Relaxed structures from a DFT study of interstitial Ti in ScAl7N8 (Cm)

They can include metastable forms and reference structures, such as a clean host or a free molecule. Learned potentials proposed many of the starting structures, and made any amorphous part.

A periodic cell (Al28N32Sc4Ti, charge -2), relaxed in r2SCAN:
65
Lattice="-5.0116 6.3218 5.4805 5.0116 6.3218 -5.4805 -5.0257 6.3218 -5.484" pbc="T T T"
Al 0.364 11.196 -8.116
Al -2.311 12.492 -7.579
N -0.604 9.59 -7.524
Al -2.576 9.372 -7.349
N -0.369 12.705 -7.203
Al -4.715 15.778 -5.709
N -2.855 12.58 -5.579
N -2.76 15.716 -5.554
N -3.006 9.445 -5.49
Sc 0.032 9.437 -5.526
Al -4.943 9.45 -5.474
Sc -4.929 12.691 -5.514
N 2.112 9.411 -5.438
Sc -5.072 18.66 -5.3
N -5.561 10.977 -4.569
Al -2.42 11.036 -4.604
Al -2.39 14.108 -4.598
N -5.572 14.427 -4.591
Al 2.676 7.66 -4.543
N -0.674 7.822 -4.522
Al -2.524 7.874 -4.527
N -5.451 7.984 -4.535
N -0.534 11.105 -4.51
Ti -6.313 16.485 -4.054
N 3.329 5.779 -4.02
Al 0.078 7.828 -2.828
N 1.967 7.842 -2.762
Al -4.915 7.91 -2.768
Al -4.963 11.047 -2.815
N -3.063 11.031 -2.787
N -3.077 14.224 -2.813
Al -4.971 14.269 -2.822
N -3.029 7.916 -2.682
Al 0.024 11.026 -2.731
N 1.704 4.572 -2.625
N -2.773 4.715 -2.604
Al -0.147 4.662 -2.627
Al -7.437 9.406 -1.965
N -0.488 9.383 -1.971
N -5.58 9.489 -2.029
N -5.639 12.659 -1.999
N -0.575 6.333 -1.933
Al -2.564 12.618 -1.875
N -0.555 3.03 -1.784
Al -2.41 3.058 -1.756
Al -2.412 6.382 -1.759
Al -2.39 9.507 -1.801
Al -7.524 12.549 -1.85
N -0.683 12.536 -1.85
N -3.419 12.83 -0.235
Sc -5.113 9.38 -0.052
Al -5.281 12.724 -0.131
N -2.997 9.586 0.041
N -7.85 12.574 0.007
Al -4.914 6.293 0.082
N -2.969 6.338 0.076
Al -2.415 4.68 0.922
Al -3.348 11.359 0.938
Al -2.494 7.941 1.043
Al -7.517 11.007 0.964
N -5.446 11.148 0.96
N -5.54 7.739 1.064
N -3.072 4.678 2.728
N -3.158 7.746 2.829
Al -5.022 7.765 2.845

A periodic cell (Al28N32Sc4Ti, charge -2), relaxed in r2SCAN:
65
Lattice="-5.0116 6.3218 5.4805 5.0116 6.3218 -5.4805 -5.0257 6.3218 -5.484" pbc="T T T"
Al 0.022 10.985 -8.259
N -0.675 9.395 -7.434
N -0.6 12.597 -7.421
Al -2.497 12.641 -7.304
Al -2.609 9.476 -7.162
Al -4.747 15.873 -5.592
N -2.759 15.925 -5.569
N -2.882 6.356 -5.5
Sc 0.02 9.509 -5.493
Al -0.247 12.511 -5.54
N -2.832 12.631 -5.484
Sc -4.968 6.283 -5.441
Al 0.03 6.335 -5.401
N 1.966 6.36 -5.43
N 2.112 9.449 -5.437
Al -5.032 9.518 -5.415
N -3.102 9.5 -5.367
N -5.676 17.193 -4.558
N -0.58 7.84 -4.482
Al -2.456 7.91 -4.52
Al 2.574 7.909 -4.523
N -5.593 7.973 -4.514
N -5.609 11.003 -4.476
Al -2.536 11.087 -4.485
Al -2.793 14.233 -4.527
N -0.681 11.081 -4.449
N -4.62 14.504 -4.428
N -3.091 4.668 -2.789
Al -4.973 7.881 -2.759
Al 0.04 11.083 -2.753
N 1.944 4.729 -2.704
Al 0.038 4.781 -2.654
N -3.076 7.887 -2.71
Al 0.023 7.874 -2.72
N 1.93 7.894 -2.726
Al -4.944 11.027 -2.737
N -3.054 11.023 -2.661
Al -4.797 14.135 -2.63
N -2.877 14.194 -2.573
N -5.609 9.448 -2.032
Al -2.544 6.269 -1.866
N -0.653 6.331 -1.91
Al -7.457 9.508 -1.943
N -0.591 12.594 -1.883
Al -7.381 12.715 -1.908
Al -2.415 3.17 -1.77
N -0.53 3.199 -1.78
N -0.473 9.486 -1.848
N -5.456 12.574 -1.752
Al -2.444 12.581 -1.768
Al -2.416 9.417 -1.712
N -3.329 5.994 -0.178
Sc -5.214 9.512 -0.023
N -3.147 9.526 0.028
Sc -0.426 6.606 0.169
Al -3.191 7.596 0.784
Al -2.469 4.726 0.938
Al -7.401 11.146 0.935
Al -2.602 11.103 0.898
N -5.273 7.731 0.979
N -5.55 11.21 1.077
Ti -1.553 8.953 1.575
N -3.069 4.786 2.737
Al -5.052 7.885 2.83
N -3.188 7.943 2.921

A periodic cell (Al28N32Sc4Ti, charge -3, atomic moments summing to 0.5 μB), relaxed in r2SCAN:
65
Lattice="-5.0116 6.3218 5.4805 5.0116 6.3218 -5.4805 -5.0257 6.3218 -5.484" pbc="T T T"
Sc -0.03 12.628 -10.906
Al -0.023 11.061 -8.191
N -0.773 9.586 -7.357
Al -2.601 9.559 -7.254
Al -2.489 12.692 -7.259
N -0.54 12.679 -7.319
Al -2.583 15.825 -7.323
N -3.341 16.123 -5.653
Al 0.009 6.336 -5.465
N 1.944 6.322 -5.463
N 2.167 9.469 -5.475
Sc 0.057 9.62 -5.526
N -3.142 12.495 -5.532
N -2.978 6.355 -5.429
Al -5.039 9.476 -5.418
N -3.124 9.456 -5.42
Al 2.527 7.896 -4.552
Al -1.376 13.181 -4.554
Al -2.47 7.918 -4.547
N -0.592 7.88 -4.547
N -5.634 7.986 -4.469
Al -2.698 11.026 -4.496
N -0.792 11.292 -4.482
N -5.548 10.945 -4.413
N -5.638 14.408 -4.448
Ti -3.196 14.496 -4.371
N -5.737 17.343 -4.443
N -3.11 4.747 -2.758
Al 0.03 4.781 -2.772
Al 0.014 7.942 -2.792
N 1.898 4.791 -2.72
Al -5.029 7.947 -2.712
N -3.111 7.928 -2.735
N 1.904 7.921 -2.741
N -3.165 11.06 -2.662
Al -0.043 11.121 -2.746
Al -5.042 11.047 -2.642
Al -5.273 14.286 -2.608
N -3.454 14.314 -2.334
N -0.575 6.369 -2.059
Al -2.404 6.327 -1.983
Al -2.42 3.148 -1.886
N -5.712 9.487 -1.903
N -0.645 9.514 -1.89
Al -2.557 12.738 -1.916
N -0.627 12.668 -1.879
N -0.482 3.197 -1.797
Al -2.551 9.502 -1.79
Al -7.536 12.627 -1.777
N -5.668 12.608 -1.785
Al -4.485 5.998 -0.222
N -2.595 6.239 -0.119
Sc -0.198 6.359 -0.012
N -3.019 9.503 0.002
Al -0.192 9.59 -0.016
Sc -5.355 9.257 0.132
Al -2.367 4.67 0.934
Al -7.494 11.058 0.926
Al -2.577 11.052 0.94
N -4.618 7.444 0.954
Al -2.71 7.896 0.951
N -5.609 11.163 0.955
N -3.143 4.786 2.675
Al -4.933 7.896 2.772
N -3.003 7.928 2.909

A periodic cell (Al56N64Sc8Ti, charge -3, atomic moments summing to 0.5 μB), relaxed in r2SCAN:
129
Lattice="-10.0372 -6.3218 -0.0035 10.0372 -6.3218 0.0035 0.0141 -6.3218 10.9645" pbc="T T T"
Al -0.053 -9.505 0.042
N 1.914 -9.535 0.01
N -8.045 -6.286 0.004
Al -5.007 -6.321 0.035
N -3.04 -6.322 0.019
Sc -0.054 -6.334 0
Sc 4.681 -3.378 0.137
Al -2.691 -11.084 0.938
Al 2.523 -11.089 0.939
Al -2.532 -7.959 0.928
Al 7.631 -7.977 0.933
Al -7.517 -7.859 0.948
N 5.426 -5.203 0.938
Al -2.453 -4.752 0.946
N -0.672 -10.953 1.02
N -0.635 -8.01 1.012
Al 2.371 -7.985 0.971
N -5.624 -7.789 0.987
N 4.266 -7.696 1.019
Al 3.678 -5.816 0.999
N -5.617 -4.798 0.973
N -0.538 -4.605 1.03
N -0.574 -1.669 1.044
Ti 1.891 -4.493 1.158
Al -0.02 -11.036 2.744
Al -5.012 -7.88 2.734
N 6.904 -7.856 2.714
Al -5.02 -4.75 2.726
Al -4.91 -11.059 2.77
N 1.915 -11.042 2.768
Al -10.015 -7.91 2.769
N -8.12 -7.894 2.788
N -3.108 -7.891 2.763
Al -0.031 -7.91 2.768
N 1.865 -7.932 2.801
Al 5.011 -7.845 2.753
N -3.102 -4.748 2.756
N -2.997 -11.056 2.894
Al -0.188 -4.677 2.881
N 1.595 -4.629 3.216
Al 2.504 -6.225 3.53
Al -7.391 -9.481 3.628
N -0.626 -9.47 3.582
N -5.657 -6.304 3.552
N 4.421 -6.301 3.588
N -0.781 -3.067 3.585
Al -2.429 -12.637 3.683
N -0.515 -12.641 3.692
Al 2.492 -12.632 3.654
N -5.472 -9.455 3.713
Al -2.501 -9.466 3.677
Al 2.546 -9.477 3.667
N 4.477 -9.464 3.657
Al 7.425 -9.437 3.653
Al -2.507 -6.337 3.664
N -0.632 -6.345 3.681
Sc -9.934 -9.484 5.408
N -2.936 -12.668 5.508
Al 0.042 -12.661 5.529
Sc -5.014 -12.65 5.506
N 2.003 -12.635 5.522
Sc 4.994 -12.638 5.501
Al -4.96 -9.466 5.546
N -3.006 -9.477 5.531
Sc 0.009 -9.492 5.492
N 2.079 -9.49 5.495
Al 5.018 -9.471 5.525
N 6.944 -9.473 5.503
N -7.873 -9.43 5.515
N -2.977 -6.309 5.49
Al 0.074 -6.307 5.476
N 2.017 -6.329 5.494
Al -2.451 -14.234 6.439
Al -2.461 -11.088 6.437
Al -7.449 -11.04 6.401
Al 7.585 -11.048 6.395
Al -2.441 -7.881 6.399
Al 2.568 -7.901 6.414
N -0.561 -7.793 6.431
N -0.564 -4.8 6.414
N -0.56 -14.173 6.465
Al 2.593 -14.224 6.471
N -0.579 -11.171 6.474
N -5.567 -10.963 6.484
Al 2.552 -11.045 6.455
N 4.43 -10.959 6.484
N -5.561 -7.984 6.512
N 4.441 -7.996 6.496
N -3.085 -14.242 8.235
Al 0.043 -14.208 8.238
N -8.068 -11.059 8.211
N -3.092 -11.058 8.241
Al 0.029 -11.091 8.236
N 6.994 -11.053 8.208
Al -9.961 -11.041 8.175
Al 5.075 -11.03 8.243
N -3.027 -7.921 8.188
Al 0.089 -7.893 8.182
N 1.971 -7.889 8.198
N 1.954 -14.199 8.254
Al -4.999 -11.059 8.251
N 1.929 -11.08 8.25
Al -4.939 -7.933 8.272
Al 5.041 -7.938 8.276
N -0.494 -6.305 8.915
Al 7.698 -12.654 8.979
N -0.65 -12.647 9.005
N -5.652 -9.5 9.037
N 4.396 -9.495 9.049
N -0.535 -15.808 9.137
Al 2.503 -15.802 9.133
Al -2.522 -12.654 9.124
N 4.538 -12.634 9.104
Al -2.447 -9.484 9.119
N -0.555 -9.471 9.088
Al 2.514 -9.479 9.128
Al -2.478 -15.806 9.178
Al -7.495 -12.646 9.157
N -5.559 -12.647 9.154
Al 2.61 -12.622 9.188
Al 5.576 -12.962 10.717
N 7.452 -12.752 10.82
N 1.825 -9.232 10.838
N -3.019 -15.789 10.95
N 1.991 -12.797 10.929
Al -0.045 -9.399 10.938
Sc 5.034 -15.691 10.961
Sc 9.889 -12.618 10.959
N -2.884 -9.542 10.958

A periodic cell (Al28N32Sc4Ti, charge -3, atomic moments summing to 0.8 μB), relaxed in r2SCAN:
65
Lattice="-5.0116 6.3218 5.4805 5.0116 6.3218 -5.4805 -5.0257 6.3218 -5.484" pbc="T T T"
Al -0.041 11.023 -8.149
Al -2.577 9.486 -7.358
N -0.708 9.451 -7.419
Al 2.455 9.474 -7.301
N -0.63 12.592 -7.259
Al -2.487 12.627 -7.24
N -3.23 9.722 -5.636
N 1.963 9.492 -5.534
Al 0.011 12.609 -5.47
N -3.045 12.675 -5.447
N -3.058 15.824 -5.392
Al -4.981 15.867 -5.411
Sc -0.464 9.211 -5.35
N -5.701 11.001 -4.561
Al -2.517 11.078 -4.577
Al -2.497 14.233 -4.562
Ti -3.243 7.888 -4.523
Al 2.325 7.946 -4.522
N -0.633 11.137 -4.525
N -5.645 14.332 -4.548
N 0.451 7.583 -4.392
N -5.736 8.093 -4.445
N -5.627 17.268 -4.413
Al -1.229 6.88 -4.039
Al 0.008 4.786 -2.769
N 1.885 4.804 -2.778
N -3.127 11.043 -2.789
Al -5.027 11.051 -2.832
Al 0.044 11.136 -2.783
N -3.129 14.234 -2.769
Al -5.031 14.271 -2.783
N -3.179 4.677 -2.684
Al -5.276 7.964 -2.64
Al 0.27 8.046 -2.587
N 2.123 7.971 -2.492
N -3.457 8.017 -2.392
N -0.662 6.432 -2.061
N -0.657 12.694 -2.101
Al -2.682 6.387 -1.973
Al -2.475 12.626 -2.007
N -0.626 3.202 -1.933
Al -2.457 9.473 -1.893
N -5.722 9.636 -1.885
N -5.516 12.651 -1.931
N -0.487 9.576 -1.771
Al -7.484 12.688 -1.837
Al -7.551 9.645 -1.75
N -8.345 12.304 -0.314
N -2.784 12.515 -0.16
Al -4.67 12.581 -0.222
Al -0.105 3.187 -0.061
Sc -0.093 6.328 -0.057
Sc -0.269 12.668 -0.054
N -3.056 6.32 -0.028
Sc -5.039 9.546 -0.009
N -2.966 9.514 -0.009
Al -2.56 4.694 0.859
N -5.621 7.835 0.912
Al -2.505 7.922 0.876
Al -2.426 11.014 0.934
N -5.637 11.33 0.924
Al -7.681 11.198 0.957
N -3.089 4.776 2.659
Al -5 7.918 2.691
N -3.108 7.92 2.677

A periodic cell (Al28N32Sc4Ti, charge -3, atomic moments summing to 0.7 μB), relaxed in r2SCAN:
65
Lattice="-5.0116 6.3218 5.4805 5.0116 6.3218 -5.4805 -5.0257 6.3218 -5.484" pbc="T T T"
Al -0.017 10.845 -8.246
Al -2.398 12.626 -7.408
N -0.506 12.605 -7.45
Al -2.991 9.605 -7.217
N -1.159 9.74 -7.23
Sc 0.066 9.405 -5.672
Al -0.058 12.508 -5.581
N -2.716 12.59 -5.581
Al 0.002 6.392 -5.484
N 1.99 6.367 -5.521
N 2.186 9.507 -5.494
N -3.094 6.33 -5.357
Sc 4.911 6.256 -5.401
N -3.188 9.492 -5.315
Al -5.061 9.56 -5.326
Sc -4.896 12.877 -5.279
Al -5.194 15.604 -5.278
Al -2.219 14.223 -4.799
Al 2.547 7.933 -4.556
Al -2.424 11.042 -4.558
Al -2.502 7.916 -4.515
N -0.608 7.875 -4.485
N -5.638 7.993 -4.514
N -0.566 11.043 -4.517
N -5.632 11.105 -4.495
N -5.716 17.212 -4.493
Al -3.898 14.476 -3.178
N 1.841 4.862 -2.794
Al -4.942 7.895 -2.783
N 1.936 7.907 -2.754
Al 0.009 10.969 -2.756
Al -4.979 11.194 -2.758
N -2.131 14.325 -2.793
N -3.032 4.724 -2.707
Al 0.013 4.931 -2.681
N -3.056 7.915 -2.704
Al 0.01 7.92 -2.694
N -3.038 11.099 -2.74
Ti -5.999 14.258 -2.624
N -5.548 9.492 -2.133
Al -7.415 9.505 -1.963
N -0.5 12.519 -1.893
Al -2.406 12.645 -1.869
Al -2.227 3.273 -1.773
Al -2.495 6.342 -1.798
N -0.618 6.415 -1.807
Al -2.489 9.504 -1.804
N -0.565 9.464 -1.761
N -0.306 3.309 -1.739
Al -7.748 12.492 -1.717
N -5.896 12.367 -1.612
N -3.196 6.199 -0.071
N -7.501 9.605 -0.116
N -3.159 9.593 -0.075
Sc -5.228 9.671 -0.118
N -5.274 7.809 0.816
Al -3.064 7.89 0.842
Al -2.47 4.789 0.919
N -1.239 7.933 0.895
Al -2.57 11.037 0.917
Al -7.422 11.127 0.966
N -5.577 11.307 1.086
N -3.139 4.685 2.69
Al -5.192 7.872 2.747
N -3.222 7.856 2.856

A periodic cell (Al56N64Sc8Ti, charge -1, atomic moments summing to 0.8 μB), relaxed in r2SCAN:
129
Lattice="-10.0372 -6.3218 -0.0035 10.0372 -6.3218 0.0035 0.0141 -6.3218 10.9645" pbc="T T T"
N -2.988 -9.488 0.007
Al -0.01 -9.493 0.032
N 1.96 -9.473 0.006
Al 5.052 -6.358 0.009
Al -5.008 -6.289 0.006
Sc 0.042 -6.162 0.021
Sc 4.85 -3.163 0.016
Sc 0.09 -0.213 0.035
N 2.688 -3.196 0.086
Al -7.385 -7.789 0.844
Al -2.474 -11.058 0.92
Al 2.558 -11.031 0.93
Al -2.487 -7.916 0.918
Al 2.547 -7.919 0.932
Al 2.717 -4.866 0.893
N -0.574 -11.036 0.957
N -0.584 -7.945 0.954
N 4.45 -7.859 0.991
Al 7.446 -7.854 1.013
N -5.519 -7.71 1.026
N 4.563 -4.944 1.042
N -5.576 -4.774 0.989
Al -2.584 -4.786 0.993
N -0.771 -4.655 1.115
N -0.795 -1.67 1.163
Ti 0.879 -3.129 1.351
Al 0.01 -11.029 2.717
N 1.926 -11.042 2.75
N -8.162 -7.907 2.746
Al 0.009 -7.929 2.717
N 1.887 -4.727 2.724
Al -4.959 -11.095 2.768
N -3.065 -11.075 2.769
Al 4.992 -11.071 2.775
Al -4.976 -7.866 2.753
N -3.076 -7.886 2.763
N 1.924 -7.915 2.751
Al 4.984 -7.888 2.778
N 6.877 -7.881 2.822
N -3.148 -4.755 2.805
Al -0.088 -4.832 2.834
Al -0.098 -14.118 2.87
N -0.631 -9.477 3.535
Al 2.477 -12.643 3.634
N -5.554 -9.48 3.647
Al -2.509 -9.478 3.634
N -5.683 -6.321 3.554
Al 2.474 -6.315 3.636
N 4.351 -6.315 3.562
N -0.622 -3.162 3.552
Al -2.482 -12.622 3.685
N -0.57 -12.569 3.729
Al -7.465 -9.475 3.658
Al 2.538 -9.481 3.673
N 4.448 -9.481 3.685
Al 7.495 -9.481 3.656
N -0.566 -6.378 3.714
Al -2.481 -6.338 3.676
N -2.986 -12.65 5.49
Al 0.026 -12.632 5.541
N 1.967 -12.632 5.501
Sc 4.981 -12.642 5.484
N -8.004 -9.482 5.465
Al -5.006 -9.479 5.497
N -3.045 -9.48 5.493
Sc -0.042 -9.482 5.485
N 2.029 -9.481 5.492
Al 5.033 -9.483 5.518
N 6.999 -9.484 5.511
Sc 10.011 -9.486 5.516
N -2.984 -6.314 5.485
Al 0.023 -6.33 5.537
N 1.965 -6.327 5.497
Sc 4.98 -6.323 5.488
Al -2.477 -14.206 6.438
Al 2.514 -14.237 6.415
Al -2.483 -11.088 6.414
Al 7.56 -11.083 6.443
Al -7.521 -11.045 6.409
N -5.648 -10.96 6.439
Al 2.535 -11.034 6.446
N -5.649 -8 6.442
Al -2.48 -7.873 6.415
Al 2.535 -7.928 6.443
N -0.594 -14.123 6.485
N -0.605 -11.167 6.461
N 4.419 -10.971 6.466
N 4.419 -7.995 6.462
N -0.601 -7.796 6.465
N -0.595 -4.844 6.489
N -3.072 -14.235 8.235
N 1.922 -14.206 8.228
Al 4.983 -14.217 8.2
N -8.114 -11.072 8.215
Al -5.053 -11.066 8.194
N -3.172 -11.101 8.184
Al 0.002 -11.075 8.224
N 6.966 -11.061 8.242
Al 5.063 -11.044 8.222
N -3.171 -7.863 8.186
Al 0.012 -7.897 8.234
Al 5.063 -7.924 8.218
Al 0.007 -14.197 8.262
N 1.915 -11.059 8.254
N 1.925 -7.905 8.253
Al 0.009 -4.778 8.267
N -0.797 -9.489 8.847
Al -2.631 -9.483 8.942
N -5.657 -9.481 9.008
N 4.45 -9.482 8.961
N -0.54 -15.807 9.145
Al 2.482 -15.804 9.122
N -5.55 -12.65 9.113
Al -7.457 -12.636 9.112
Al -2.526 -12.642 9.125
N -0.646 -12.625 9.051
Al 2.571 -12.638 9.13
N 4.478 -12.636 9.129
Al 7.528 -12.65 9.134
N -0.633 -6.35 9.062
Al -2.47 -15.808 9.161
Al 2.543 -9.485 9.194
Al -0.707 -9.462 10.704
N 2.148 -12.701 10.945
N -7.848 -12.545 10.916
Sc -4.967 -9.479 10.923
N -2.836 -9.479 10.89
N 6.979 -12.658 10.965
N -3.067 -12.636 10.961

A periodic cell (Al28N32Sc4Ti, charge -1, atomic moments summing to 0.8 μB), relaxed in r2SCAN:
65
Lattice="-5.0116 6.3218 5.4805 5.0116 6.3218 -5.4805 -5.0257 6.3218 -5.484" pbc="T T T"
Al 0.247 11.237 -8.182
N -0.642 9.56 -7.537
Al -2.298 12.504 -7.544
Al -2.606 9.407 -7.284
N -0.373 12.731 -7.184
Al -4.714 15.797 -5.706
N -2.861 12.591 -5.567
N -2.776 15.707 -5.561
N -3.025 9.449 -5.452
N 2.076 9.44 -5.46
Al -4.966 9.451 -5.471
Sc -0.005 9.454 -5.54
Sc -4.932 12.66 -5.533
Sc -5.073 18.694 -5.346
Al 2.636 7.789 -4.568
N -5.567 10.979 -4.562
Al -2.431 11.049 -4.577
Al -2.381 14.115 -4.586
N -5.577 14.374 -4.589
N -0.653 7.819 -4.545
Al -2.511 7.864 -4.527
N -5.508 7.976 -4.547
N -0.547 11.109 -4.51
Ti -6.323 16.353 -4.063
N 3.521 5.609 -3.892
Al 0.071 7.823 -2.832
N 1.972 7.829 -2.782
Al -4.929 7.917 -2.776
Al -4.956 11.048 -2.806
N -3.055 11.038 -2.76
Al -4.952 14.245 -2.811
N -3.067 14.218 -2.797
N -3.037 7.921 -2.698
Al 0.04 11.029 -2.744
N 1.691 4.598 -2.597
N -2.862 4.723 -2.636
Al -0.155 4.674 -2.642
Al -7.44 9.41 -1.964
N -0.47 9.386 -1.972
N -5.585 9.492 -2.035
N -5.603 12.653 -1.959
N -0.607 6.334 -1.944
Al -2.528 12.622 -1.865
N -0.646 12.555 -1.877
N -0.569 3.049 -1.788
Al -2.434 3.085 -1.785
Al -2.451 6.367 -1.788
Al -2.38 9.5 -1.803
Al -7.499 12.573 -1.845
N -3.305 12.799 -0.16
Sc -5.109 9.393 -0.062
Al -5.192 12.713 -0.113
N -2.994 9.554 0.046
N -7.897 12.584 0.001
Al -4.929 6.297 0.086
N -2.99 6.307 0.052
Al -2.424 4.688 0.92
Al -7.525 11.014 0.946
Al -2.523 7.869 0.98
N -5.455 11.152 0.954
Al -3.257 11.335 0.986
N -5.53 7.754 1.059
N -3.059 4.696 2.728
Al -5 7.797 2.83
N -3.111 7.798 2.801

A periodic cell (Al28N32Sc4Ti, charge +1, atomic moments summing to 2.2 μB), relaxed in r2SCAN:
65
Lattice="-5.0116 6.3218 5.4805 5.0116 6.3218 -5.4805 -5.0257 6.3218 -5.484" pbc="T T T"
Al 0.035 11.022 -8.219
N -0.66 9.412 -7.428
N -0.582 12.605 -7.371
Al -2.482 12.63 -7.314
Al -2.63 9.476 -7.151
Al -4.705 15.898 -5.576
N -2.929 6.346 -5.472
N 1.96 6.366 -5.457
Sc 0.002 9.48 -5.474
N 2.075 9.469 -5.452
Al -0.182 12.508 -5.524
N -2.926 12.616 -5.486
N -2.763 15.907 -5.539
Sc -5.002 6.292 -5.426
Al 0.02 6.355 -5.425
Al -5.026 9.505 -5.396
N -3.092 9.481 -5.364
N -0.591 7.837 -4.473
Al -2.469 7.896 -4.492
Al 2.557 7.92 -4.521
N -5.606 7.976 -4.493
N -5.615 11.016 -4.473
Al -2.518 11.073 -4.482
N -0.656 11.088 -4.454
Al -2.788 14.236 -4.519
N -5.656 17.199 -4.522
N -4.734 14.47 -4.422
N -3.081 4.694 -2.747
N 1.956 4.703 -2.721
Al 0.042 4.775 -2.678
Al -4.975 7.897 -2.738
N -3.075 7.894 -2.691
Al 0.024 7.881 -2.715
N 1.93 7.884 -2.719
Al -4.961 11.048 -2.728
N -3.065 11.039 -2.666
Al 0.038 11.068 -2.73
Al -4.738 14.17 -2.588
N -2.856 14.216 -2.594
N -5.609 9.47 -2.009
N -0.637 6.331 -1.897
Al -7.463 9.496 -1.941
N -0.58 12.594 -1.867
Al -2.387 3.187 -1.767
N -0.495 3.195 -1.771
Al -2.53 6.29 -1.842
Al -2.447 9.452 -1.758
N -0.497 9.476 -1.797
N -5.507 12.633 -1.796
Al -2.437 12.593 -1.783
Al -7.441 12.662 -1.833
N -3.219 6.129 -0.084
Sc -5.251 9.521 -0.022
N -3.092 9.463 0.042
Sc -0.112 6.433 0.072
Al -2.476 4.72 0.944
Al -3.379 7.697 0.86
Al -2.609 11.131 0.894
N -5.345 7.743 0.991
Al -7.408 11.152 0.969
N -5.545 11.215 1.048
Ti -1.556 9.008 1.606
N -3.069 4.774 2.745
N -3.139 7.903 2.814
Al -5.083 7.88 2.85

A periodic cell (Al28N32Sc4Ti, charge +3, atomic moments summing to 0.8 μB), relaxed in r2SCAN:
65
Lattice="-5.0116 6.3218 5.4805 5.0116 6.3218 -5.4805 -5.0257 6.3218 -5.484" pbc="T T T"
Al 0.174 11.103 -8.213
N -0.67 9.479 -7.52
Al -2.434 12.639 -7.361
N -0.531 12.624 -7.371
Al -2.641 9.48 -7.189
Al -4.658 15.806 -5.594
N 1.867 6.424 -5.535
Al -0.097 6.467 -5.543
Sc 0.004 9.481 -5.524
N 2.073 9.482 -5.494
Al -0.1 12.495 -5.545
N -2.871 12.625 -5.501
Sc -4.985 12.686 -5.474
N -2.715 15.805 -5.511
Al -5.03 9.482 -5.416
N -3.091 9.482 -5.41
Al 2.551 7.914 -4.567
Al -2.483 7.918 -4.502
N -0.62 7.877 -4.492
N -5.606 7.953 -4.525
N -5.605 11.011 -4.526
Al -2.484 11.045 -4.502
N -0.62 11.085 -4.492
Al -2.383 14.149 -4.534
N -5.324 14.415 -4.508
N -5.344 17.191 -4.515
Al -4.957 7.902 -2.782
N 1.942 7.875 -2.757
Al -4.956 11.061 -2.782
Al 0.038 11.065 -2.75
N -2.958 4.732 -2.734
N 1.924 4.718 -2.741
N -3.061 7.92 -2.69
Al 0.037 7.897 -2.75
N -3.059 11.043 -2.69
Al -4.828 14.178 -2.726
N -2.951 14.23 -2.731
Al -0.023 4.764 -2.63
N -5.613 9.482 -2.069
Al -7.471 9.481 -1.989
N -0.606 6.349 -1.913
Al -7.444 12.645 -1.88
N -0.603 12.612 -1.912
N -5.541 12.659 -1.889
Al -2.394 3.161 -1.806
N -0.501 3.16 -1.797
Al -2.478 6.342 -1.825
Al -2.414 9.481 -1.78
N -0.474 9.481 -1.804
Al -2.474 12.619 -1.824
N -3.146 6.218 -0.054
Sc -5.33 9.484 -0.119
Sc -9.997 12.598 0.009
N -7.883 12.661 -0.02
N -3.089 9.482 0.081
Al -2.461 4.728 0.914
Al -3.363 7.75 0.885
Al -7.392 11.139 0.948
Al -3.354 11.213 0.886
N -5.386 7.743 0.979
N -5.387 11.222 0.981
Ti -1.559 9.47 1.548
N -3.069 4.766 2.723
N -3.089 7.92 2.739
Al -5.037 7.876 2.851

A periodic cell (Al28N32Sc4Ti, charge +4), relaxed in HSE06:
65
Lattice="-5.0116 6.3218 5.4805 5.0116 6.3218 -5.4805 -5.0257 6.3218 -5.484" pbc="T T T"
Al 0.176 11.108 -8.197
N -0.717 9.478 -7.559
Al -2.442 12.641 -7.357
N -0.536 12.62 -7.374
Al -2.696 9.485 -7.164
Al -4.603 15.807 -5.642
N 1.879 6.417 -5.533
Al -0.081 6.471 -5.546
Sc -0.022 9.481 -5.537
N 2.044 9.481 -5.503
Al -0.09 12.488 -5.549
N -2.9 12.634 -5.496
Sc -5.005 12.683 -5.474
N -2.705 15.805 -5.506
Sc -5.008 18.922 -5.47
Al -5.039 9.482 -5.403
N -3.098 9.482 -5.39
Al 2.544 7.919 -4.569
N -5.607 7.944 -4.527
Al -2.491 7.908 -4.497
N -0.622 7.88 -4.506
N -5.607 11.021 -4.527
Al -2.491 11.053 -4.495
N -0.624 11.08 -4.505
Al -2.363 14.139 -4.533
N -5.379 14.456 -4.511
N -5.406 17.148 -4.514
Al -4.955 7.906 -2.78
Al 0.04 7.892 -2.763
N 1.943 7.874 -2.759
Al -4.955 11.057 -2.779
Al 0.042 11.072 -2.763
N -2.967 4.731 -2.745
N 1.935 4.703 -2.741
N -3.058 7.922 -2.682
N -3.057 11.04 -2.68
Al -4.825 14.171 -2.709
N -2.959 14.231 -2.74
Al -0.021 4.765 -2.627
N -5.601 9.481 -2.051
Al -7.459 9.482 -2.004
N -0.6 6.349 -1.903
Al -7.451 12.646 -1.876
N -0.595 12.615 -1.903
N -5.545 12.662 -1.89
Al -2.394 3.161 -1.806
N -0.5 3.161 -1.791
Al -2.478 6.343 -1.828
Al -2.404 9.48 -1.781
N -0.461 9.482 -1.809
Al -2.472 12.618 -1.827
N -3.139 6.222 -0.055
Sc -5.312 9.484 -0.111
N -7.916 12.651 -0.016
N -3.03 9.476 0.122
Al -2.469 4.723 0.911
Al -3.363 7.749 0.89
Al -7.371 11.149 0.948
Al -3.34 11.209 0.894
N -5.371 7.745 0.975
N -5.37 11.218 0.976
Ti -1.478 9.465 1.535
N -3.067 4.769 2.721
N -3.072 7.944 2.731
Al -5.035 7.879 2.856
